Relaxed surfaces of Ti5NbC6 (C2/m)

Miller indices refer to the conventional cell with roughly a = 5.4 Å, b = 9.3 Å, c = 5.3 Å, beta = 109.5°. A slab's termination, or an adsorbate's site, needn't be the most stable one. Unless it was free, the lattice is the bulk crystal's, which may come from another functional.

A (10-1) slab (24 C, 4 Nb and 20 Ti atoms), relaxed in RPBE:
48
Lattice="6.202 0 0 0 9.3022 0 0 0 21.3865" pbc="T T F"
C 3.101 0 7.363
C 6.201 0 7.374
C 0.009 3.089 7.359
C 3.093 3.09 7.362
C 0.009 6.213 7.359
C 3.093 6.212 7.362
Ti 1.544 1.545 7.494
Ti 4.659 1.545 7.496
Ti 1.55 4.651 7.497
Nb 4.651 4.651 7.499
Ti 1.544 7.757 7.494
Ti 4.659 7.757 7.496
Ti -0.001 0 9.621
Nb 3.103 0 9.617
C 1.538 1.562 9.593
C 4.665 1.56 9.594
Ti 0.004 3.088 9.62
Ti 3.096 3.097 9.616
C 1.553 4.651 9.574
C 4.649 4.651 9.581
Ti 0.004 6.215 9.62
Ti 3.096 6.205 9.616
C 1.538 7.74 9.593
C 4.665 7.743 9.594
C 0.002 0 11.806
C 3.099 0 11.813
Ti 1.556 1.554 11.771
Ti 4.647 1.563 11.767
C 3.114 3.089 11.793
C 6.189 3.092 11.793
Nb 1.549 4.651 11.77
Ti 4.652 4.651 11.766
C 3.114 6.213 11.793
C 6.189 6.211 11.793
Ti 1.556 7.749 11.771
Ti 4.647 7.739 11.767
Nb 0 0 13.887
Ti 3.101 0 13.889
Ti 3.108 3.106 13.893
Ti 6.195 3.106 13.89
Ti 3.108 6.196 13.893
Ti 6.195 6.196 13.89
C 1.559 1.561 14.025
C 4.642 1.562 14.027
C 1.55 4.651 14.023
C 4.652 4.651 14.013
C 1.559 7.742 14.025
C 4.642 7.741 14.027

A (10-1) slab with O added as an adsorbate (24 C, 4 Nb, 1 O and 20 Ti atoms), relaxed in RPBE with the first 24 atoms held:
49
Lattice="6.202 0 0 0 9.3022 0 0 0 21.3865" pbc="T T F"
C 3.101 0 6.113
C 6.201 0 6.124
C 0.009 3.089 6.109
C 3.093 3.09 6.112
C 0.009 6.213 6.109
C 3.093 6.212 6.112
Ti 1.544 1.545 6.244
Ti 4.659 1.545 6.246
Ti 1.55 4.651 6.247
Nb 4.651 4.651 6.249
Ti 1.544 7.757 6.244
Ti 4.659 7.757 6.246
C 1.538 1.562 8.343
C 4.665 1.56 8.344
C 1.553 4.651 8.324
C 4.649 4.651 8.331
C 1.538 7.74 8.343
C 4.665 7.743 8.344
Ti -0.001 0 8.371
Nb 3.103 0 8.367
Ti 0.004 3.088 8.37
Ti 3.096 3.097 8.366
Ti 0.004 6.215 8.37
Ti 3.096 6.205 8.366
C 6.2 0 10.55
Ti 1.554 1.552 10.514
Ti 4.639 1.56 10.501
C 3.106 3.082 10.539
C 6.19 3.088 10.532
Nb 1.565 4.651 10.518
Ti 4.648 4.651 10.528
C 3.106 6.221 10.539
C 6.19 6.214 10.532
Ti 4.639 7.742 10.501
Ti 1.554 7.751 10.514
C 3.095 0 10.557
Ti 3.089 0 12.631
Nb 6.195 0 12.627
Ti 6.139 3.068 12.609
Ti 6.139 6.234 12.609
Ti 3.11 3.079 12.673
C 4.714 4.651 12.685
Ti 3.11 6.223 12.673
C 1.547 1.555 12.768
C 4.621 1.559 12.781
C 1.547 7.747 12.768
C 4.621 7.744 12.781
C 1.477 4.651 12.918
O 2.371 4.651 13.942

A (10-1) slab with O added as an adsorbate (24 C, 4 Nb, 1 O and 20 Ti atoms), relaxed in RPBE with the first 24 atoms held:
49
Lattice="6.202 0 0 0 9.3022 0 0 0 21.3865" pbc="T T F"
C 3.101 0 6.113
C 6.201 0 6.124
C 0.009 3.089 6.109
C 3.093 3.09 6.112
C 0.009 6.213 6.109
C 3.093 6.212 6.112
Ti 1.544 1.545 6.244
Ti 4.659 1.545 6.246
Ti 1.55 4.651 6.247
Nb 4.651 4.651 6.249
Ti 1.544 7.757 6.244
Ti 4.659 7.757 6.246
C 1.538 1.562 8.343
C 4.665 1.56 8.344
C 1.553 4.651 8.324
C 4.649 4.651 8.331
C 1.538 7.74 8.343
C 4.665 7.743 8.344
Ti -0.001 0 8.371
Nb 3.103 0 8.367
Ti 0.004 3.088 8.37
Ti 3.096 3.097 8.366
Ti 0.004 6.215 8.37
Ti 3.096 6.205 8.366
Ti 1.554 1.53 10.529
Ti 4.65 1.561 10.516
C 3.113 3.088 10.542
C 6.192 3.089 10.544
Nb 1.55 4.647 10.505
Ti 4.653 4.664 10.494
C 3.115 6.217 10.53
C 6.186 6.213 10.529
Ti 4.647 7.744 10.51
Ti 1.551 7.755 10.532
C 3.099 0.007 10.565
C 6.198 0.004 10.558
Ti 3.15 3.172 12.623
Ti 6.16 3.165 12.623
Ti 0.009 6.2 12.621
Ti 3.094 6.209 12.623
C 1.549 7.673 12.72
Ti 3.122 9.298 12.676
Nb 6.161 9.281 12.678
C 4.648 1.566 12.792
C 1.551 4.68 12.755
C 4.655 4.661 12.769
C 4.642 7.781 12.763
C 1.576 1.66 12.943
O 1.59 0.763 13.975

A (131) slab (24 C, 4 Nb and 20 Ti atoms), relaxed in RPBE:
48
Lattice="6.9336 0 0 2.7732 8.3209 0 0 0 21.3894" pbc="T T F"
C 4.856 0.694 7.365
C 7.626 2.08 7.372
C 3.463 3.454 7.362
C 6.253 4.848 7.361
C 9.001 6.246 7.362
C 4.856 7.642 7.362
Ti 0.005 0.008 7.499
Ti 2.764 1.389 7.496
Ti 5.555 2.772 7.497
Ti 8.316 4.153 7.497
Nb 4.158 5.548 7.504
Ti 6.934 6.933 7.498
Nb 4.854 0.695 9.616
C 2.757 1.392 9.596
Ti 0.697 2.078 9.615
C 5.551 2.788 9.593
Ti 3.464 3.46 9.617
C 8.318 4.16 9.576
Ti 6.246 4.85 9.621
C 4.159 5.548 9.587
Ti 9.008 6.243 9.621
C 6.93 6.919 9.594
Ti 4.85 7.637 9.63
C 2.79 8.317 9.596
Ti 6.927 0.004 11.768
C 4.855 0.694 11.813
Ti 2.776 1.394 11.772
C 0.689 2.066 11.796
Ti 5.543 2.776 11.775
C 3.483 3.462 11.794
Nb 1.386 4.159 11.773
C 6.223 4.858 11.793
Ti 4.163 5.538 11.759
C 9.016 6.256 11.795
Ti 6.939 6.932 11.768
C 4.855 7.627 11.803
Ti 4.858 0.701 13.893
Ti 7.619 2.082 13.893
Ti 3.476 3.465 13.894
Ti 6.235 4.846 13.891
Ti 9.013 6.242 13.891
Nb 4.855 7.627 13.886
C 6.92 0.006 14.029
C 2.777 1.4 14.027
C 5.548 2.774 14.017
C 8.318 4.16 14.024
C 4.157 5.533 14.027
C 6.946 6.929 14.027

A (131) slab with O added as an adsorbate (24 C, 4 Nb, 1 O and 20 Ti atoms), relaxed in RPBE with the first 24 atoms held:
49
Lattice="6.9336 0 0 2.7732 8.3209 0 0 0 21.3894" pbc="T T F"
C 4.856 0.694 6.115
C 7.626 2.08 6.122
C 3.463 3.454 6.112
C 6.253 4.848 6.111
C 9.001 6.246 6.112
C 4.856 7.642 6.112
Ti 0.005 0.008 6.249
Ti 2.764 1.389 6.246
Ti 5.555 2.772 6.247
Ti 8.316 4.153 6.247
Ti 6.934 6.933 6.248
Nb 4.158 5.548 6.254
C 2.757 1.392 8.346
C 5.551 2.788 8.343
C 8.318 4.16 8.326
C 4.159 5.548 8.337
C 6.93 6.919 8.344
C 2.79 8.317 8.346
Nb 4.854 0.695 8.366
Ti 0.697 2.078 8.365
Ti 3.464 3.46 8.367
Ti 6.246 4.85 8.371
Ti 9.008 6.243 8.371
Ti 4.85 7.637 8.38
Ti 2.775 1.39 10.519
Ti 5.538 2.773 10.523
C 3.477 3.453 10.544
Nb 1.398 4.165 10.54
C 6.223 4.857 10.537
Ti 4.155 5.539 10.513
C 9.01 6.258 10.546
Ti 6.94 6.935 10.51
C 4.854 7.628 10.539
Ti 9.696 8.316 10.507
C 4.847 0.691 10.556
C 7.615 2.063 10.55
Ti 4.839 0.691 12.639
Ti 7.571 2.009 12.626
Ti 6.168 4.863 12.613
Nb 4.858 7.622 12.62
Ti 3.486 3.442 12.672
C 4.217 5.569 12.721
Ti 9.009 6.264 12.674
C 2.769 1.396 12.769
C 5.516 2.757 12.752
C 6.941 6.93 12.771
C 9.675 8.314 12.778
C 8.259 4.127 12.896
O 2.11 4.516 13.94

A (131) slab with O added as an adsorbate (24 C, 4 Nb, 1 O and 20 Ti atoms), relaxed in RPBE with the first 24 atoms held:
49
Lattice="6.9336 0 0 2.7732 8.3209 0 0 0 21.3894" pbc="T T F"
C 4.856 0.694 6.115
C 7.626 2.08 6.122
C 3.463 3.454 6.112
C 6.253 4.848 6.111
C 9.001 6.246 6.112
C 4.856 7.642 6.112
Ti 0.005 0.008 6.249
Ti 2.764 1.389 6.246
Ti 5.555 2.772 6.247
Ti 8.316 4.153 6.247
Ti 6.934 6.933 6.248
Nb 4.158 5.548 6.254
C 2.757 1.392 8.346
C 5.551 2.788 8.343
C 8.318 4.16 8.326
C 4.159 5.548 8.337
C 6.93 6.919 8.344
C 2.79 8.317 8.346
Nb 4.854 0.695 8.366
Ti 0.697 2.078 8.365
Ti 3.464 3.46 8.367
Ti 6.246 4.85 8.371
Ti 9.008 6.243 8.371
Ti 4.85 7.637 8.38
Ti 6.931 0.003 10.518
Ti 2.777 1.395 10.521
C 0.695 2.071 10.538
Ti 5.548 2.784 10.515
C 3.485 3.461 10.533
Nb 1.385 4.155 10.515
C 6.23 4.863 10.549
Ti 4.176 5.543 10.521
C 9.012 6.258 10.542
Ti 6.918 6.924 10.532
C 4.86 0.696 10.573
C 4.859 7.637 10.559
Ti 4.9 0.77 12.632
Ti 0.705 2.096 12.638
Ti 3.475 3.473 12.627
Ti 2.145 6.215 12.616
Ti 6.242 4.826 12.684
C 4.1 5.497 12.724
Nb 4.831 7.666 12.679
C 0.029 0.027 12.758
C 2.78 1.401 12.777
C 5.565 2.788 12.77
C 1.392 4.157 12.77
C 7.034 6.959 12.931
O 6.235 6.546 13.973

A (10-1) slab with H added as an adsorbate (24 C, 1 H, 4 Nb and 20 Ti atoms), relaxed in RPBE with the first 24 atoms held:
49
Lattice="6.202 0 0 0 9.3022 0 0 0 21.3865" pbc="T T F"
C 3.101 0 6.113
C 6.201 0 6.124
C 0.009 3.089 6.109
C 3.093 3.09 6.112
C 0.009 6.213 6.109
C 3.093 6.212 6.112
Ti 1.544 1.545 6.244
Ti 4.659 1.545 6.246
Ti 1.55 4.651 6.247
Nb 4.651 4.651 6.249
Ti 1.544 7.757 6.244
Ti 4.659 7.757 6.246
C 1.538 1.562 8.343
C 4.665 1.56 8.344
C 1.553 4.651 8.324
C 4.649 4.651 8.331
C 1.538 7.74 8.343
C 4.665 7.743 8.344
Ti -0.001 0 8.371
Nb 3.103 0 8.367
Ti 0.004 3.088 8.37
Ti 3.096 3.097 8.366
Ti 0.004 6.215 8.37
Ti 3.096 6.205 8.366
C 0.002 0 10.549
Ti 1.555 1.544 10.504
Ti 4.646 1.558 10.511
C 3.117 3.09 10.548
C 6.186 3.093 10.547
Nb 1.549 4.651 10.515
Ti 4.652 4.651 10.515
C 3.117 6.212 10.548
C 6.186 6.209 10.547
Ti 4.646 7.744 10.511
Ti 1.555 7.758 10.504
C 3.098 0 10.559
Ti 3.106 0 12.632
Nb 6.194 0 12.628
Ti 0.027 3.071 12.623
Ti 3.077 3.07 12.626
Ti 0.027 6.231 12.623
Ti 3.077 6.232 12.626
C 1.56 1.562 12.778
C 4.642 1.551 12.775
C 1.551 4.651 12.766
C 4.654 4.651 12.831
C 1.56 7.74 12.778
C 4.642 7.751 12.775
H 4.634 4.651 13.956

A (131) slab with H added as an adsorbate (24 C, 1 H, 4 Nb and 20 Ti atoms), relaxed in RPBE with the first 24 atoms held:
49
Lattice="6.9336 0 0 2.7732 8.3209 0 0 0 21.3894" pbc="T T F"
C 4.856 0.694 6.115
C 7.626 2.08 6.122
C 3.463 3.454 6.112
C 6.253 4.848 6.111
C 9.001 6.246 6.112
C 4.856 7.642 6.112
Ti 0.005 0.008 6.249
Ti 2.764 1.389 6.246
Ti 5.555 2.772 6.247
Ti 8.316 4.153 6.247
Ti 6.934 6.933 6.248
Nb 4.158 5.548 6.254
C 2.757 1.392 8.346
C 5.551 2.788 8.343
C 8.318 4.16 8.326
C 4.159 5.548 8.337
C 6.93 6.919 8.344
C 2.79 8.317 8.346
Nb 4.854 0.695 8.366
Ti 0.697 2.078 8.365
Ti 3.464 3.46 8.367
Ti 6.246 4.85 8.371
Ti 9.008 6.243 8.371
Ti 4.85 7.637 8.38
Ti 6.927 0.001 10.516
Ti 2.78 1.39 10.516
Ti 5.542 2.773 10.529
Nb 8.317 4.163 10.514
Ti 4.164 5.54 10.505
C 9.018 6.256 10.542
Ti 6.94 6.934 10.505
C 4.855 0.696 10.573
C 7.618 2.065 10.554
C 3.486 3.462 10.553
C 6.223 4.857 10.553
C 4.854 7.625 10.551
Ti 4.846 0.654 12.631
Ti 0.732 2.063 12.631
Ti 3.432 3.485 12.633
Ti 6.25 4.893 12.628
Ti 2.086 6.244 12.635
Nb 4.847 7.623 12.63
C 2.768 1.396 12.775
C 5.55 2.773 12.845
C 1.399 4.162 12.773
C 4.153 5.541 12.772
C 6.947 6.927 12.783
C 9.698 8.315 12.773
H 5.558 2.798 13.97
